Relaxed structures from a DFT study of an ordered monolayer of the phosphonic acid C2H7O3P (R-PO(OH)2 → RPO3H* + H*, R = ethyl, H* on a surface anion) on bare monoclinic WO3(001)

They can include metastable forms, forms that only their symmetry keeps from distorting, and reference structures, such as a clean host or a free molecule. Many lattices were held, and may come from another functional. Learned potentials proposed many of the starting structures, and made any amorphous part.

A slab (4 C, 14 H, 54 O, 2 P and 16 W atoms), relaxed in rev-vdW-DF2 with the first 32 atoms held:
90
Lattice="5.1873 5.2081 0 -5.2289 5.2081 0 0 0 42" pbc="T T F"
O -1.098 1.441 1.007
O -0.805 6.32 1
O -2.29 4.812 2.746
O 2.88 4.854 2.699
W -1.08 6.256 2.661
W 4.048 6.331 2.661
O -4.856 5.127 2.781
O -2.564 7.489 2.782
O 0.109 2.528 3.24
O 0.368 5.108 3.168
O 2.628 7.508 3.171
O 0.051 7.768 3.194
W 1.564 3.659 3.407
W -3.744 3.763 3.408
O 4.067 5.947 4.964
O -1.424 6.228 4.975
O 1.916 3.687 5.095
O -3.694 4.072 5.104
W -1.072 1.102 6.664
O 0.459 2.131 6.727
O -2.209 2.538 6.728
O 0.05 4.708 6.725
W -1.014 6.202 6.665
O 0.395 7.387 6.666
O 2.626 5.152 7.223
O -2.19 7.699 7.233
O -0.018 9.959 7.222
W 1.601 3.622 7.293
W -3.709 3.694 7.293
O -2.533 5.107 7.284
O -0.984 1.367 8.868
O -0.675 6.237 8.857
O 1.201 3.573 9.011
O 1.503 8.451 8.999
O 3.135 4.638 10.535
O -2.027 4.594 10.621
O -4.624 5.127 10.643
W 4.221 6.148 10.593
W -1.023 6.172 10.598
O -2.557 7.242 10.65
O 0.567 5.152 11.094
O 2.669 7.22 11.102
O 0.021 7.744 11.124
W 1.596 8.75 11.149
O 0.088 2.49 11.204
W 1.589 3.586 11.151
O 4.206 5.795 12.757
O -1.28 6.066 12.777
O 2.022 3.6 12.868
O -3.503 3.898 12.881
O 0.642 7.167 14.437
W -0.873 0.938 14.496
O 0.706 1.923 14.49
W -0.864 6.07 14.505
O -1.949 2.469 14.553
O 0.154 4.506 14.573
W -3.522 3.53 15.025
W 1.771 3.491 15.024
O 2.742 5.088 15.024
O -1.928 7.653 14.96
O 0.097 9.748 14.961
O -2.433 5.05 15.093
O -0.721 1.212 16.658
O -0.521 6.165 16.661
O 1.654 8.326 16.749
O 1.423 3.373 16.761
H 0.321 3.756 17.485
H 2.054 7.221 17.481
H 3.639 3.737 17.652
H -3.178 5.305 17.695
P -0.875 5.588 18.014
P 3.893 6.044 18.006
O -0.526 4.05 18.085
O 2.354 6.388 18.089
C 4.075 4.331 18.472
C -2.583 5.758 18.504
H -2.811 6.836 18.497
H -0.073 9.323 18.474
H -0.556 2.613 18.991
H 0.914 6.332 18.981
O -0.558 1.628 19.169
O -0.07 6.324 19.166
H -2.776 4.018 19.815
C 3.42 4.004 19.821
H 2.324 4.093 19.761
C -2.887 5.112 19.863
H -1.558 8.184 20.113
H -3.919 5.345 20.159
H 3.776 4.677 20.615
H -2.216 5.49 20.648

A slab (4 C, 14 H, 54 O, 2 P and 16 W atoms), relaxed in rev-vdW-DF2 with the first 32 atoms held:
90
Lattice="5.1873 5.2081 0 -5.2289 5.2081 0 0 0 42" pbc="T T F"
O -1.098 1.441 1.007
O -0.805 6.32 1
O -2.29 4.812 2.746
O 2.88 4.854 2.699
W -1.08 6.256 2.661
W 4.048 6.331 2.661
O -4.856 5.127 2.781
O -2.564 7.489 2.782
O 0.109 2.528 3.24
O 0.368 5.108 3.168
O 2.628 7.508 3.171
O 0.051 7.768 3.194
W 1.564 3.659 3.407
W -3.744 3.763 3.408
O 4.067 5.947 4.964
O -1.424 6.228 4.975
O 1.916 3.687 5.095
O -3.694 4.072 5.104
W -1.072 1.102 6.664
O 0.459 2.131 6.727
O -2.209 2.538 6.728
O 0.05 4.708 6.725
W -1.014 6.202 6.665
O 0.395 7.387 6.666
O 2.626 5.152 7.223
O -2.19 7.699 7.233
O -0.018 9.959 7.222
W 1.601 3.622 7.293
W -3.709 3.694 7.293
O -2.533 5.107 7.284
O -0.984 1.367 8.868
O -0.675 6.237 8.857
O 1.211 3.571 9.013
O 1.508 8.461 9.001
O -2.022 4.604 10.648
O 3.145 4.64 10.554
W -1.007 6.18 10.601
W 4.223 6.159 10.597
O -4.62 5.141 10.653
O -2.555 7.24 10.669
O 0.58 5.161 11.081
O 2.664 7.226 11.098
O 0.019 7.758 11.106
O 0.081 2.506 11.191
W 1.596 3.586 11.151
W 1.6 8.763 11.153
O 4.215 5.838 12.771
O -1.22 6.076 12.796
O 1.995 3.598 12.875
O -3.531 3.881 12.89
W -0.912 0.958 14.519
W -0.874 6.069 14.539
O 0.66 7.157 14.53
O 0.701 1.928 14.558
O -1.956 2.498 14.567
O 0.141 4.499 14.63
O -1.919 7.673 14.934
W -3.556 3.547 15.038
W 1.758 3.479 15.036
O -2.464 5.073 15.044
O 2.72 5.098 14.99
O 0.074 9.755 14.962
O -0.788 1.217 16.671
O -0.6 6.136 16.693
O 1.533 3.41 16.806
O 1.693 8.448 16.797
H 2.856 3.926 17.568
H -2.985 4.505 17.63
H 0.363 3.862 17.687
H 2.088 7.228 17.65
O 3.679 4.309 18.019
P -1.068 5.546 18.011
P 3.818 5.877 17.961
O -2.622 5.313 18.127
O 2.365 6.432 18.23
O -0.417 4.139 18.29
H 0.686 0.696 19.117
H -1.176 7.604 19.16
C -0.324 1.061 19.36
H -0.273 2.16 19.391
C -0.704 6.635 19.384
H 0.385 6.793 19.36
H 4.328 4.595 20.663
C 4.346 5.694 20.684
C -1.156 6.074 20.738
H -2.246 5.936 20.771
H -0.682 5.104 20.948
H 3.328 6.048 20.905
H -0.187 0.801 21.51
H -0.875 6.769 21.544

A slab (2 C, 7 H, 51 O, 1 P and 16 W atoms), relaxed in rev-vdW-DF2 with the first 32 atoms held:
77
Lattice="5.1873 5.2081 0 -5.2289 5.2081 0 0 0 42" pbc="T T F"
O -1.098 1.441 1.007
O -0.805 6.32 1
O -2.29 4.812 2.746
O 2.88 4.854 2.699
W -1.08 6.256 2.661
W 4.048 6.331 2.661
O -4.856 5.127 2.781
O -2.564 7.489 2.782
O 0.109 2.528 3.24
O 0.368 5.108 3.168
O 2.628 7.508 3.171
O 0.051 7.768 3.194
W 1.564 3.659 3.407
W -3.744 3.763 3.408
O 4.067 5.947 4.964
O -1.424 6.228 4.975
O 1.916 3.687 5.095
O -3.694 4.072 5.104
W -1.072 1.102 6.664
O 0.459 2.131 6.727
O -2.209 2.538 6.728
O 0.05 4.708 6.725
W -1.014 6.202 6.665
O 0.395 7.387 6.666
O 2.626 5.152 7.223
O -2.19 7.699 7.233
O -0.018 9.959 7.222
W 1.601 3.622 7.293
W -3.709 3.694 7.293
O -2.533 5.107 7.284
O -0.984 1.367 8.868
O -0.675 6.237 8.857
O 1.204 3.57 9.013
O 1.519 8.451 9
O 3.127 4.64 10.547
O -2.022 4.604 10.647
O -4.621 5.117 10.628
W 4.231 6.135 10.576
W -1.009 6.183 10.602
O -2.547 7.249 10.664
O 0.564 5.143 11.108
O 2.69 7.221 11.133
O 0.038 7.741 11.122
O 0.091 2.47 11.217
W 1.587 3.576 11.18
W 1.619 8.751 11.173
O 4.243 5.698 12.73
O -1.276 6.093 12.803
O 1.995 3.583 12.899
O -3.52 3.904 12.903
W 4.291 6.056 14.441
W -0.898 6.117 14.54
O 0.604 7.23 14.457
O -1.954 2.389 14.617
O 0.175 4.552 14.595
O 0.621 1.919 14.662
O -2.003 7.634 14.995
W -3.499 3.503 15.112
W 1.694 3.507 15.134
O -2.41 5.011 15.103
O 2.781 5.081 15.119
O 0.105 9.8 15.11
O -0.533 6.166 16.634
O 1.708 8.294 16.803
O 1.383 3.428 16.851
H -3.407 5.946 17.534
H 0.326 3.974 18.005
H 1.216 7.374 18.03
P -0.462 5.987 18.135
O -0.345 4.479 18.563
C -3.21 5.877 18.614
O 0.794 6.749 18.704
H -1.97 7.677 18.721
H -3.161 4.815 18.888
C -1.914 6.605 18.982
H -4.058 6.337 19.143
H -1.7 6.543 20.062

A slab (2 C, 7 H, 51 O, 1 P and 16 W atoms), relaxed in rev-vdW-DF2 with the first 32 atoms held:
77
Lattice="5.1873 5.2081 0 -5.2289 5.2081 0 0 0 42" pbc="T T F"
O -1.098 1.441 1.007
O -0.805 6.32 1
O -2.29 4.812 2.746
O 2.88 4.854 2.699
W -1.08 6.256 2.661
W 4.048 6.331 2.661
O -4.856 5.127 2.781
O -2.564 7.489 2.782
O 0.109 2.528 3.24
O 0.368 5.108 3.168
O 2.628 7.508 3.171
O 0.051 7.768 3.194
W 1.564 3.659 3.407
W -3.744 3.763 3.408
O 4.067 5.947 4.964
O -1.424 6.228 4.975
O 1.916 3.687 5.095
O -3.694 4.072 5.104
W -1.072 1.102 6.664
O 0.459 2.131 6.727
O -2.209 2.538 6.728
O 0.05 4.708 6.725
W -1.014 6.202 6.665
O 0.395 7.387 6.666
O 2.626 5.152 7.223
O -2.19 7.699 7.233
O -0.018 9.959 7.222
W 1.601 3.622 7.293
W -3.709 3.694 7.293
O -2.533 5.107 7.284
O -0.984 1.367 8.868
O -0.675 6.237 8.857
O 1.196 3.592 9.012
O 1.495 8.462 9.003
O -2.054 4.611 10.631
O 3.113 4.659 10.565
W -1.053 6.185 10.579
W 4.216 6.165 10.598
O -2.569 7.269 10.621
O -4.644 5.125 10.674
O 0.526 5.157 11.134
O 2.664 7.231 11.108
O 0.008 7.738 11.14
O 0.078 2.494 11.204
W 1.575 3.61 11.174
W 1.578 8.751 11.182
O -1.418 6.113 12.746
O 4.199 5.804 12.791
O 1.995 3.581 12.89
O -3.512 3.87 12.917
W -1 6.118 14.444
O 0.646 1.966 14.527
W 4.312 6.076 14.544
O -2.013 2.42 14.607
O 0.092 4.586 14.636
O 0.531 7.162 14.569
O 2.728 5.046 15.041
O 0.119 9.747 14.981
W 1.654 3.522 15.115
O -2.006 7.595 15.101
W 1.693 8.682 15.134
O -2.406 5.027 15.21
O -0.769 1.175 16.646
O 1.311 3.45 16.822
O 1.633 8.295 16.836
H -1.043 8.735 17.543
H 2.185 7.24 17.979
P -0.984 1.257 18.142
H 0.392 2.942 18.053
O 2.687 6.573 18.544
C -1.127 8.928 18.622
O -0.241 2.522 18.719
H -4.525 4.971 18.768
H 3.036 3.759 18.883
C 4.815 5.021 19.006
H -0.667 8.082 19.153
H 4.728 5.233 20.085

A slab (2 C, 7 H, 51 O, 1 P and 16 W atoms), relaxed in rev-vdW-DF2 with the first 32 atoms held:
77
Lattice="5.1873 5.2081 0 -5.2289 5.2081 0 0 0 42" pbc="T T F"
O -1.098 1.441 1.007
O -0.805 6.32 1
O -2.29 4.812 2.746
O 2.88 4.854 2.699
W -1.08 6.256 2.661
W 4.048 6.331 2.661
O -4.856 5.127 2.781
O -2.564 7.489 2.782
O 0.109 2.528 3.24
O 0.368 5.108 3.168
O 2.628 7.508 3.171
O 0.051 7.768 3.194
W 1.564 3.659 3.407
W -3.744 3.763 3.408
O 4.067 5.947 4.964
O -1.424 6.228 4.975
O 1.916 3.687 5.095
O -3.694 4.072 5.104
W -1.072 1.102 6.664
O 0.459 2.131 6.727
O -2.209 2.538 6.728
O 0.05 4.708 6.725
W -1.014 6.202 6.665
O 0.395 7.387 6.666
O 2.626 5.152 7.223
O -2.19 7.699 7.233
O -0.018 9.959 7.222
W 1.601 3.622 7.293
W -3.709 3.694 7.293
O -2.533 5.107 7.284
O -0.984 1.367 8.868
O -0.675 6.237 8.857
O 1.196 3.594 9.012
O 1.497 8.461 9.003
O -2.053 4.611 10.632
O 3.114 4.659 10.567
W -1.054 6.189 10.579
W 4.221 6.163 10.598
O -2.569 7.27 10.62
O -4.642 5.124 10.67
O 0.526 5.159 11.136
O 2.666 7.23 11.112
O 0.009 7.739 11.139
O 0.079 2.494 11.204
W 1.573 3.613 11.175
W 1.582 8.749 11.182
O -1.416 6.114 12.746
O 4.206 5.803 12.791
O 1.995 3.581 12.891
O -3.511 3.874 12.915
W -0.995 6.121 14.443
O 0.649 1.968 14.53
W 4.314 6.077 14.544
O -2.009 2.421 14.602
O 0.096 4.589 14.638
O 0.533 7.166 14.563
O 2.732 5.046 15.042
O 0.123 9.75 14.985
W -3.49 3.477 15.133
W 1.656 3.522 15.118
O -2.002 7.596 15.103
O -2.401 5.027 15.212
O -0.768 1.182 16.646
O 1.315 3.452 16.824
O 1.639 8.291 16.833
H -1.034 8.737 17.533
H 2.189 7.238 17.981
P -0.979 1.258 18.143
H 0.397 2.943 18.058
O 2.693 6.573 18.548
C -1.117 8.927 18.612
O -0.235 2.521 18.723
H -4.517 4.972 18.76
H 3.046 3.755 18.875
C 4.822 5.019 19
H -0.656 8.079 19.141
H 4.738 5.228 20.08
